Crystal record: In5AsP2SO2 (Pmm2)

In5AsP2SO2 was derived from In5As3S3 (Pmm2; itself a constructed crystal) by replacing 66.7% of the S by O in an ordered pattern, then replacing 66.7% of the As by P in an ordered pattern.

How was it computed?
r2SCAN: meta-GGA DFT (our DFT code), gave the structure
HSE06: hybrid DFT (VASP), at the r2SCAN geometry
PBEsol: plane-wave DFT (our DFT code), relaxed for itself
MACE-MPA-0+D3(BJ): machine-learned potential, relaxed for itself

Computing times, on virtual CPUs of a shared Intel Xeon server
Method | k-points | One run
r2SCAN (our DFT code) | 7×2×5 | 3.8 min on 1 CPU
PBEsol (our DFT code) | 7×2×5 | 2.5 min on 1 CPU
r2SCAN+rVV10 (our DFT code) | 7×2×5 | 1.9 min on 6 CPUs
PBE0-1/3 (VASP) | 4×1×3 | not given
HSE06 (VASP) | 4×1×3 | not given
MACE-MPA-0+D3(BJ) | n/a | under 1 s on 1 CPU
One run is the wall time to compute the 11-atom cell from scratch, at fixed geometry with those k-points, plus any analysis of its bands, orbitals and charges, which differs between methods.

The formation energy's elemental references include orthorhombic P and the S8 molecule.

Where are the atoms?
The crystal is orthorhombic (Pmm2). Its primitive cell in extended XYZ format, in Å:
11
Lattice="3.9175 0 0 0 0 -12.3176 0 5.706 0" pbc="T T T"
S 0 4.845 -6.159
O 1.959 1.342 -3.766
O 1.959 1.342 -8.551
As 1.959 1.488 0
P 0 4.362 -2.27
P 0 4.362 -10.048
In 0 5.507 0
In 0 0.429 -4.142
In 0 0.429 -8.176
In 1.959 2.81 -2.272
In 1.959 2.81 -10.046

What is known of its stability?
At 0 K, r2SCAN finds a vibration that is very soft or unstable.

What does the calculation predict?
Band gap (eV): r2SCAN gives 0.00, HSE06 gives 0.24, PBEsol gives 0.00
Formation energy (eV/atom): r2SCAN gives −0.671, PBEsol gives −0.501, MACE-MPA-0+D3(BJ) gives −0.544
Volume per atom (Å³): r2SCAN gives 25.03, PBEsol gives 24.77, MACE-MPA-0+D3(BJ) gives 24.64

It has no band gap in r2SCAN.